Relaxed structures from a DFT study of a Si vacancy near the interface of pseudomorphic Si0.5Ge0.5 on Si(001)

They can include metastable forms and reference structures, such as a clean host or a free molecule. Learned potentials proposed many of the starting structures, and made any amorphous part.

A periodic cell (Ge60Si179, charge +1, net moment 1 μB), relaxed in r2SCAN:
239
Lattice="12.174 0 0 0 12.174 0 0 0 33.1968" pbc="T T T"
Ge 7.914 0.586 0.703
Si 11.591 1.815 0.687
Si 3.042 3.026 0.744
Si 6.677 4.263 0.684
Ge 10.346 5.473 0.684
Ge 1.824 6.677 0.727
Si 5.465 7.962 0.688
Ge 9.126 9.146 0.714
Ge 0.627 10.303 0.716
Si 4.265 11.568 0.736
Ge 0.016 0.015 2.121
Si 3.649 1.208 2.118
Ge 7.252 2.447 2.115
Ge 11.007 3.63 2.11
Si 2.404 4.827 2.119
Ge 6.079 6.116 2.057
Si 4.886 9.75 2.1
Si 8.488 10.945 2.132
Ge 9.787 7.308 2.162
Si 1.222 8.496 2.152
Si 1.855 0.611 3.518
Si 5.444 1.788 3.519
Ge 9.135 3.036 3.523
Si 0.631 4.26 3.544
Ge 4.223 5.509 3.488
Ge 3.059 9.151 3.529
Si 6.689 10.327 3.496
Ge 10.316 11.545 3.526
Ge 7.894 6.714 3.551
Si 11.635 7.874 3.559
Ge 4.842 3.649 4.9
Si 0.022 6.052 4.93
Si 3.644 7.313 4.93
Si 7.282 8.55 4.923
Ge 10.99 9.707 4.944
Si 2.468 11.017 4.914
Si 6.093 12.136 4.861
Ge 9.728 1.217 4.998
Ge 1.221 2.415 4.954
Ge 8.488 4.844 4.98
Si 7.822 0.627 6.309
Si 6.649 4.181 6.35
Ge 5.475 7.898 6.331
Si 4.295 11.61 6.264
Si 11.574 1.812 6.396
Si 3.067 3.03 6.352
Ge 10.368 5.466 6.374
Ge 1.859 6.634 6.351
Ge 9.107 9.107 6.356
Ge 0.668 10.42 6.354
Ge 4.033 1.326 7.726
Si 6.907 2.286 7.693
Si 10.87 3.585 7.746
Ge 4.881 9.815 7.715
Ge 8.566 11.047 7.736
Si 0.131 0.076 7.796
Si 2.453 4.782 7.763
Ge 6.056 6.005 7.768
Si 9.699 7.286 7.773
Ge 1.223 8.515 7.752
Ge 8.887 2.976 9.048
Si 2.05 0.655 9.127
Si 7.871 6.761 9.129
Si 10.441 11.602 9.137
Ge 0.574 4.187 9.156
Si 4.305 5.177 9.186
Ge 11.529 7.904 9.182
Ge 3.089 9.082 9.185
Ge 6.645 10.646 9.186
Ge 9.7 1.217 10.538
Ge 8.458 4.897 10.508
Si 0.031 6.058 10.547
Ge 7.267 8.642 10.542
Si 10.924 9.778 10.535
Si 2.464 10.979 10.519
Ge 5.951 0.54 10.565
Si 1.308 2.385 10.559
Si 4.963 3.266 10.589
Ge 3.71 7.119 10.561
Ge 11.606 1.808 11.936
Ge 10.356 5.482 11.917
Si 1.834 6.61 11.946
Si 5.494 7.888 11.944
Si 9.12 9.218 11.935
Ge 0.609 10.38 11.906
Si 7.897 0.67 12.005
Si 3.075 3.013 11.979
Ge 6.661 4.206 11.983
Ge 4.235 11.641 11.956
Ge 9.683 7.35 13.323
Ge 1.233 8.485 13.297
Ge 4.897 9.734 13.32
Si 8.527 11.002 13.333
Si 3.611 1.239 13.4
Si 7.368 2.447 13.423
Ge 10.969 3.656 13.388
Si 2.452 4.841 13.357
Ge 6.056 6.094 13.408
Si 12.147 12.156 13.363
Si 0.646 4.272 14.745
Si 10.34 11.568 14.731
Ge 1.79 0.609 14.767
Ge 5.482 1.834 14.775
Si 9.137 3.074 14.8
Si 4.218 5.462 14.789
Si 7.92 6.667 14.773
Ge 11.547 7.951 14.758
Ge 3.061 9.09 14.768
Ge 6.733 10.377 14.763
Si 6.08 0.005 16.189
Ge 9.736 1.216 16.163
Ge 1.206 2.474 16.197
Si 4.868 3.677 16.173
Si 8.528 4.878 16.166
Ge 0.012 6.079 16.166
Si 3.655 7.265 16.182
Ge 7.318 8.493 16.181
Si 10.938 9.785 16.155
Ge 2.43 10.943 16.199
Si 6.698 4.274 17.528
Si 7.891 0.601 17.557
Si 11.554 1.833 17.585
Si 3.077 3.06 17.563
Si 10.334 5.47 17.553
Si 1.845 6.704 17.566
Si 5.457 7.896 17.556
Si 9.16 9.141 17.555
Si 0.568 10.348 17.561
Si 4.283 11.568 17.567
Si 12.168 0.004 18.927
Si 3.66 1.223 18.918
Si 7.298 2.445 18.902
Si 10.941 3.658 18.93
Si 2.442 4.875 18.925
Si 6.089 6.084 18.916
Si 9.751 7.308 18.912
Si 1.205 8.526 18.916
Si 4.868 9.732 18.916
Si 8.518 10.956 18.916
Si 1.83 0.611 20.276
Si 5.483 1.833 20.278
Si 9.117 3.046 20.282
Si 0.608 4.263 20.277
Si 4.267 5.479 20.285
Si 7.918 6.701 20.271
Si 11.568 7.906 20.286
Si 3.037 9.137 20.275
Si 6.696 10.339 20.277
Si 10.341 11.569 20.283
Si 6.088 0 21.633
Si 9.731 1.22 21.642
Si 1.215 2.436 21.637
Si 4.87 3.654 21.646
Si 8.517 4.875 21.639
Si 0.002 6.084 21.646
Si 3.65 7.31 21.637
Si 7.306 8.52 21.641
Si 10.953 9.739 21.639
Si 2.434 10.961 21.64
Si 7.91 0.606 23.002
Si 11.563 1.827 22.998
Si 3.042 3.044 22.999
Si 6.696 4.264 23.004
Si 10.347 5.477 23.001
Si 1.829 6.696 23.002
Si 5.478 7.914 22.999
Si 9.131 9.129 23.003
Si 0.607 10.35 22.998
Si 4.263 11.567 22.997
Si 12.17 0.002 24.36
Si 3.652 1.219 24.358
Si 7.304 2.435 24.361
Si 10.955 3.652 24.362
Si 2.435 4.87 24.362
Si 6.085 6.089 24.364
Si 9.739 7.303 24.363
Si 1.215 8.524 24.36
Si 4.87 9.741 24.358
Si 8.52 10.956 24.363
Si 1.826 0.611 25.718
Si 5.478 1.825 25.72
Si 9.131 3.04 25.723
Si 0.608 4.263 25.721
Si 4.261 5.475 25.723
Si 7.914 6.693 25.724
Si 11.565 7.914 25.723
Si 3.044 9.132 25.717
Si 6.695 10.346 25.721
Si 10.346 11.566 25.723
Si 6.086 -0.001 27.08
Si 9.739 1.217 27.087
Si 1.218 2.438 27.081
Si 4.871 3.649 27.083
Si 8.521 4.865 27.085
Si -0.001 6.089 27.084
Si 3.649 7.304 27.077
Si 7.303 8.52 27.082
Si 10.955 9.741 27.084
Si 2.436 10.959 27.076
Si 7.91 0.608 28.444
Si 11.571 1.825 28.444
Si 3.046 3.043 28.443
Si 6.696 4.253 28.447
Si 10.348 5.475 28.444
Si 1.828 6.697 28.443
Si 5.476 7.905 28.437
Si 9.127 9.132 28.444
Si 0.613 10.352 28.437
Si 4.261 11.565 28.439
Si 0.013 0.001 29.805
Si 3.652 1.215 29.804
Si 7.299 2.428 29.813
Si 10.96 3.65 29.807
Si 2.438 4.871 29.803
Si 6.079 6.081 29.802
Si 9.729 7.302 29.801
Si 1.22 8.53 29.798
Si 4.869 9.733 29.792
Si 8.521 10.961 29.807
Si 11.563 7.916 31.145
Si 1.839 0.602 31.177
Si 5.467 1.825 31.176
Si 9.133 3.035 31.165
Si 0.62 4.253 31.164
Si 4.259 5.476 31.175
Si 7.901 6.693 31.163
Si 3.05 9.131 31.161
Si 6.688 10.347 31.157
Si 10.359 11.568 31.157
Si 9.767 1.218 32.526
Si 1.238 2.433 32.539
Si 4.846 3.647 32.547
Si 8.488 4.855 32.514
Si 0.003 6.093 32.493
Si 3.664 7.314 32.526
Si 7.282 8.521 32.518
Si 10.959 9.738 32.505
Si 2.471 10.952 32.537
Si 6.057 12.16 32.524

A periodic cell (Ge60Si179, charge +2), relaxed in r2SCAN:
239
Lattice="12.174 0 0 0 12.174 0 0 0 33.1968" pbc="T T T"
Ge 7.914 0.584 0.704
Si 11.592 1.815 0.689
Si 3.043 3.026 0.745
Si 6.677 4.262 0.685
Ge 10.347 5.472 0.685
Ge 1.826 6.678 0.729
Si 5.463 7.96 0.691
Ge 9.124 9.146 0.715
Ge 0.628 10.303 0.716
Si 4.266 11.567 0.737
Ge 0.016 0.016 2.122
Si 3.65 1.208 2.119
Ge 7.25 2.447 2.116
Ge 11.005 3.63 2.113
Si 2.404 4.827 2.121
Ge 6.075 6.115 2.061
Si 4.885 9.751 2.103
Si 8.486 10.947 2.136
Ge 9.783 7.308 2.164
Si 1.22 8.498 2.154
Si 1.858 0.61 3.52
Si 5.445 1.786 3.523
Ge 9.134 3.035 3.526
Si 0.633 4.259 3.549
Ge 4.224 5.505 3.494
Ge 3.06 9.15 3.531
Si 6.688 10.328 3.501
Ge 10.317 11.545 3.526
Ge 7.892 6.713 3.555
Si 11.634 7.874 3.558
Ge 4.842 3.644 4.909
Si 0.02 6.054 4.929
Si 3.64 7.312 4.932
Si 7.279 8.551 4.926
Ge 10.987 9.706 4.943
Si 2.466 11.016 4.918
Si 6.091 12.138 4.869
Ge 9.728 1.218 5
Ge 1.222 2.413 4.957
Ge 8.485 4.843 4.986
Si 7.823 0.624 6.316
Ge 5.475 7.896 6.331
Si 4.294 11.606 6.27
Si 11.575 1.813 6.397
Si 3.068 3.028 6.363
Si 6.648 4.178 6.361
Ge 10.369 5.466 6.374
Ge 1.856 6.637 6.352
Ge 9.107 9.105 6.356
Ge 0.666 10.419 6.355
Ge 4.007 1.312 7.739
Si 6.936 2.289 7.71
Si 10.879 3.591 7.744
Ge 4.878 9.809 7.718
Ge 8.565 11.042 7.739
Si 0.121 0.073 7.795
Si 2.45 4.787 7.764
Ge 6.055 6.008 7.771
Si 9.699 7.286 7.772
Ge 1.218 8.516 7.752
Si 2.033 0.652 9.13
Ge 8.906 2.985 9.053
Si 7.874 6.763 9.129
Si 10.438 11.601 9.138
Ge 0.576 4.192 9.158
Si 4.301 5.189 9.184
Ge 11.528 7.905 9.182
Ge 3.085 9.084 9.185
Ge 6.644 10.639 9.187
Ge 5.947 0.546 10.54
Ge 9.704 1.221 10.537
Ge 8.461 4.903 10.51
Si 0.029 6.062 10.547
Ge 7.268 8.64 10.542
Si 10.921 9.779 10.534
Si 2.455 10.979 10.518
Si 1.302 2.388 10.558
Si 4.954 3.285 10.584
Ge 3.705 7.127 10.561
Ge 11.606 1.812 11.939
Ge 10.358 5.489 11.919
Si 1.832 6.615 11.946
Si 5.494 7.893 11.942
Si 9.12 9.221 11.934
Ge 0.605 10.38 11.907
Ge 4.232 11.648 11.944
Si 7.894 0.677 11.993
Si 3.07 3.019 11.975
Ge 6.662 4.212 11.978
Ge 9.681 7.355 13.323
Ge 1.23 8.489 13.298
Ge 4.896 9.743 13.313
Si 8.521 11.009 13.324
Si 3.611 1.246 13.393
Si 7.36 2.45 13.416
Ge 10.964 3.661 13.387
Si 2.448 4.847 13.356
Ge 6.052 6.1 13.405
Si 12.145 12.16 13.362
Si 0.644 4.276 14.744
Si 10.335 11.575 14.727
Ge 1.79 0.613 14.762
Ge 5.479 1.838 14.772
Si 9.132 3.077 14.796
Si 4.217 5.465 14.785
Si 7.919 6.672 14.771
Ge 11.546 7.955 14.76
Ge 3.061 9.098 14.763
Ge 6.731 10.383 14.76
Si 6.076 0.01 16.187
Ge 9.73 1.221 16.16
Ge 1.203 2.479 16.194
Si 4.864 3.682 16.171
Si 8.523 4.882 16.163
Ge 0.008 6.083 16.166
Si 3.653 7.272 16.178
Ge 7.313 8.498 16.177
Si 10.932 9.791 16.151
Ge 2.426 10.949 16.197
Si 6.695 4.278 17.527
Si 7.888 0.605 17.556
Si 11.551 1.837 17.582
Si 3.074 3.064 17.561
Si 10.331 5.472 17.552
Si 1.844 6.709 17.563
Si 5.455 7.9 17.554
Si 9.157 9.145 17.553
Si 0.565 10.353 17.558
Si 4.281 11.572 17.566
Si 12.163 0.009 18.925
Si 3.655 1.228 18.917
Si 7.294 2.449 18.901
Si 10.936 3.662 18.929
Si 2.438 4.88 18.923
Si 6.085 6.088 18.915
Si 9.746 7.312 18.91
Si 1.2 8.531 18.914
Si 4.864 9.737 18.915
Si 8.513 10.96 18.915
Si 1.826 0.614 20.275
Si 5.48 1.836 20.278
Si 9.113 3.049 20.281
Si 0.605 4.267 20.275
Si 4.265 5.482 20.284
Si 7.915 6.704 20.27
Si 11.565 7.909 20.284
Si 3.034 9.14 20.273
Si 6.693 10.342 20.277
Si 10.338 11.571 20.282
Si 6.084 0.004 21.633
Si 9.727 1.224 21.641
Si 1.211 2.441 21.636
Si 4.867 3.658 21.645
Si 8.514 4.879 21.639
Si 12.172 6.088 21.645
Si 3.646 7.314 21.636
Si 7.302 8.524 21.641
Si 10.949 9.743 21.638
Si 2.43 10.965 21.639
Si 7.907 0.609 23.002
Si 11.56 1.83 22.997
Si 3.039 3.046 22.998
Si 6.694 4.267 23.004
Si 10.344 5.479 23
Si 1.826 6.698 23.001
Si 5.475 7.916 22.999
Si 9.129 9.131 23.003
Si 0.604 10.352 22.998
Si 4.261 11.57 22.996
Si 12.167 0.006 24.36
Si 3.648 1.222 24.358
Si 7.301 2.438 24.361
Si 10.951 3.655 24.362
Si 2.432 4.873 24.361
Si 6.081 6.092 24.363
Si 9.736 7.306 24.363
Si 1.212 8.527 24.36
Si 4.866 9.745 24.358
Si 8.517 10.959 24.363
Si 1.824 0.612 25.717
Si 5.477 1.827 25.719
Si 9.13 3.042 25.723
Si 0.606 4.264 25.721
Si 4.259 5.477 25.722
Si 7.912 6.695 25.723
Si 11.563 7.916 25.722
Si 3.042 9.133 25.716
Si 6.693 10.347 25.721
Si 10.345 11.567 25.723
Si 6.083 0.002 27.079
Si 9.737 1.22 27.087
Si 1.216 2.44 27.081
Si 4.868 3.652 27.083
Si 8.518 4.868 27.084
Si 12.171 6.091 27.084
Si 3.646 7.306 27.077
Si 7.3 8.523 27.081
Si 10.952 9.744 27.084
Si 2.433 10.962 27.076
Si 7.909 0.608 28.443
Si 11.57 1.826 28.444
Si 3.045 3.043 28.442
Si 6.696 4.255 28.446
Si 10.347 5.476 28.443
Si 1.826 6.698 28.442
Si 5.475 7.907 28.436
Si 9.125 9.133 28.443
Si 0.612 10.353 28.436
Si 4.26 11.566 28.438
Si 0.011 0.003 29.805
Si 3.65 1.217 29.803
Si 7.297 2.429 29.813
Si 10.959 3.652 29.807
Si 2.437 4.873 29.802
Si 6.077 6.083 29.802
Si 9.728 7.304 29.801
Si 1.218 8.531 29.798
Si 4.867 9.735 29.791
Si 8.518 10.962 29.807
Si 11.563 7.916 31.146
Si 1.839 0.602 31.177
Si 5.467 1.825 31.176
Si 9.134 3.035 31.165
Si 0.621 4.253 31.165
Si 4.259 5.476 31.175
Si 7.901 6.693 31.163
Si 3.049 9.131 31.16
Si 6.687 10.347 31.157
Si 10.358 11.568 31.157
Si 9.766 1.219 32.528
Si 1.238 2.434 32.54
Si 4.845 3.649 32.547
Si 8.487 4.856 32.514
Si 0.003 6.094 32.494
Si 3.662 7.316 32.526
Si 7.279 8.522 32.519
Si 10.957 9.739 32.507
Si 2.47 10.953 32.537
Si 6.056 12.161 32.525

A periodic cell (Ge60Si179), relaxed in HSE06:
239
Lattice="12.174 0 0 0 12.174 0 0 0 33.1968" pbc="T T T"
Ge 7.91 0.588 0.69
Si 11.589 1.817 0.673
Si 3.039 3.027 0.732
Si 6.673 4.266 0.669
Ge 10.345 5.476 0.672
Ge 1.82 6.679 0.714
Si 5.463 7.967 0.67
Ge 9.126 9.147 0.702
Ge 0.624 10.303 0.706
Si 4.263 11.57 0.725
Ge 6.08 6.123 2.039
Ge 0.011 0.016 2.109
Si 3.645 1.209 2.104
Ge 7.25 2.449 2.102
Ge 11.009 3.631 2.097
Si 2.401 4.828 2.105
Si 1.22 8.495 2.144
Si 4.885 9.751 2.083
Si 8.486 10.945 2.118
Ge 9.79 7.311 2.154
Si 1.85 0.617 3.503
Si 5.439 1.788 3.503
Ge 9.136 3.038 3.51
Si 0.63 4.263 3.533
Ge 4.219 5.519 3.466
Ge 7.892 6.717 3.542
Ge 3.057 9.157 3.518
Si 6.687 10.322 3.478
Ge 10.31 11.546 3.518
Si 11.636 7.875 3.557
Si 6.093 12.13 4.834
Ge 1.219 2.418 4.947
Ge 4.837 3.659 4.875
Si 0.024 6.05 4.925
Si 3.644 7.318 4.92
Si 7.28 8.552 4.913
Ge 10.991 9.709 4.942
Si 2.469 11.026 4.9
Ge 9.724 1.219 4.991
Ge 8.487 4.844 4.97
Si 4.298 11.615 6.241
Si 7.811 0.627 6.286
Si 3.069 3.036 6.333
Si 6.64 4.181 6.33
Ge 1.861 6.632 6.349
Ge 5.473 7.901 6.327
Si 11.572 1.813 6.392
Ge 10.364 5.466 6.371
Ge 9.1 9.113 6.355
Ge 0.672 10.429 6.352
Ge 4.09 1.35 7.692
Si 6.842 2.267 7.657
Si 10.846 3.575 7.745
Ge 4.882 9.828 7.709
Ge 8.567 11.061 7.733
Si 0.153 0.09 7.801
Si 2.453 4.772 7.762
Ge 6.053 5.998 7.764
Si 9.694 7.287 7.774
Ge 1.226 8.517 7.751
Ge 8.839 2.963 9.04
Si 2.091 0.67 9.126
Si 7.86 6.771 9.13
Si 10.45 11.612 9.134
Ge 0.563 4.179 9.153
Si 4.309 5.143 9.189
Ge 11.525 7.907 9.184
Ge 3.097 9.076 9.189
Ge 6.635 10.687 9.188
Ge 9.69 1.219 10.541
Ge 8.446 4.898 10.506
Si 0.031 6.054 10.549
Ge 7.258 8.664 10.542
Si 10.921 9.784 10.537
Si 2.474 10.983 10.52
Ge 5.941 0.568 10.613
Si 1.318 2.384 10.565
Si 4.975 3.228 10.618
Ge 3.718 7.099 10.564
Ge 11.605 1.808 11.936
Ge 10.35 5.48 11.917
Si 9.114 9.225 11.939
Ge 0.61 10.387 11.904
Si 7.901 0.675 12.032
Si 3.074 3.011 11.998
Ge 6.662 4.204 12.003
Si 1.833 6.605 11.95
Si 5.494 7.886 11.952
Ge 4.229 11.642 11.979
Ge 9.679 7.352 13.327
Ge 1.235 8.486 13.3
Ge 4.896 9.731 13.334
Si 8.53 11.003 13.348
Si 3.605 1.24 13.422
Si 7.379 2.451 13.447
Ge 10.973 3.657 13.395
Si 2.457 4.842 13.368
Ge 6.055 6.093 13.422
Si 12.146 12.156 13.371
Si 10.341 11.567 14.742
Ge 1.783 0.611 14.784
Ge 5.483 1.837 14.79
Si 9.144 3.079 14.82
Si 0.649 4.276 14.755
Si 4.216 5.465 14.805
Si 7.919 6.667 14.787
Ge 11.544 7.955 14.763
Ge 3.059 9.087 14.781
Ge 6.733 10.374 14.778
Si 6.082 0.004 16.204
Ge 9.739 1.216 16.177
Ge 1.207 2.479 16.213
Si 4.869 3.68 16.186
Si 8.532 4.882 16.181
Ge 0.014 6.083 16.176
Si 3.653 7.264 16.198
Ge 7.321 8.491 16.197
Si 10.94 9.788 16.167
Ge 2.429 10.942 16.214
Si 6.7 4.277 17.54
Si 7.891 0.602 17.57
Si 11.554 1.836 17.601
Si 3.079 3.064 17.577
Si 10.335 5.473 17.566
Si 1.844 6.706 17.581
Si 5.456 7.896 17.569
Si 9.163 9.144 17.568
Si 0.566 10.349 17.575
Si 4.284 11.57 17.58
Si 12.17 0.005 18.939
Si 3.662 1.225 18.929
Si 7.299 2.446 18.911
Si 10.941 3.661 18.942
Si 2.443 4.877 18.937
Si 6.09 6.084 18.927
Si 9.754 7.31 18.923
Si 1.206 8.527 18.928
Si 4.869 9.733 18.926
Si 8.521 10.957 18.927
Si 1.831 0.613 20.284
Si 5.484 1.835 20.286
Si 9.116 3.048 20.29
Si 0.608 4.265 20.285
Si 4.268 5.481 20.294
Si 7.919 6.703 20.278
Si 11.569 7.907 20.295
Si 3.037 9.139 20.283
Si 6.697 10.34 20.285
Si 10.342 11.571 20.292
Si 6.09 0.001 21.638
Si 9.732 1.222 21.648
Si 1.216 2.437 21.642
Si 8.518 4.878 21.645
Si 3.652 7.312 21.643
Si 7.307 8.521 21.647
Si 10.955 9.741 21.645
Si 2.436 10.962 21.646
Si 4.872 3.655 21.651
Si 0.003 6.085 21.653
Si 7.91 0.608 23.005
Si 11.563 1.829 23.002
Si 3.042 3.046 23.003
Si 6.696 4.266 23.008
Si 10.347 5.478 23.005
Si 1.83 6.698 23.006
Si 5.478 7.916 23.003
Si 9.132 9.13 23.006
Si 0.607 10.352 23.002
Si 4.264 11.57 23
Si 12.171 0.003 24.362
Si 3.652 1.22 24.36
Si 7.305 2.436 24.362
Si 10.956 3.653 24.364
Si 2.436 4.871 24.363
Si 6.085 6.09 24.365
Si 9.74 7.304 24.365
Si 1.216 8.525 24.361
Si 4.871 9.743 24.359
Si 8.521 10.956 24.364
Si 1.825 0.613 25.717
Si 5.478 1.827 25.719
Si 9.131 3.041 25.722
Si 0.608 4.265 25.721
Si 4.261 5.477 25.722
Si 7.914 6.695 25.723
Si 11.565 7.916 25.723
Si 3.044 9.133 25.716
Si 6.694 10.347 25.721
Si 10.346 11.567 25.723
Si 6.086 0 27.077
Si 9.739 1.218 27.084
Si 1.218 2.439 27.078
Si 4.871 3.65 27.081
Si 8.52 4.866 27.082
Si -0.001 6.09 27.082
Si 3.649 7.305 27.074
Si 7.302 8.521 27.079
Si 10.954 9.742 27.082
Si 2.436 10.961 27.073
Si 7.909 0.609 28.439
Si 11.57 1.827 28.439
Si 3.044 3.044 28.438
Si 6.695 4.255 28.442
Si 10.347 5.476 28.439
Si 1.827 6.699 28.438
Si 5.474 7.906 28.432
Si 9.125 9.133 28.439
Si 0.613 10.354 28.432
Si 4.26 11.566 28.434
Si 0.013 0.003 29.798
Si 3.65 1.216 29.797
Si 7.298 2.428 29.807
Si 10.959 3.651 29.8
Si 2.437 4.872 29.796
Si 6.078 6.081 29.795
Si 9.728 7.302 29.792
Si 1.219 8.531 29.79
Si 4.868 9.733 29.784
Si 8.52 10.962 29.799
Si 11.56 7.918 31.133
Si 6.686 10.349 31.146
Si 10.358 11.571 31.147
Si 1.837 0.603 31.169
Si 5.464 1.826 31.167
Si 9.131 3.037 31.155
Si 0.618 4.254 31.155
Si 4.256 5.477 31.166
Si 7.899 6.694 31.153
Si 3.048 9.133 31.151
Si 9.767 1.219 32.514
Si 1.237 2.434 32.528
Si 4.843 3.648 32.536
Si 8.486 4.855 32.502
Si 0.001 6.095 32.478
Si 3.662 7.316 32.514
Si 7.282 8.523 32.503
Si 10.959 9.739 32.491
Si 2.47 10.953 32.527
Si 6.054 12.16 32.512
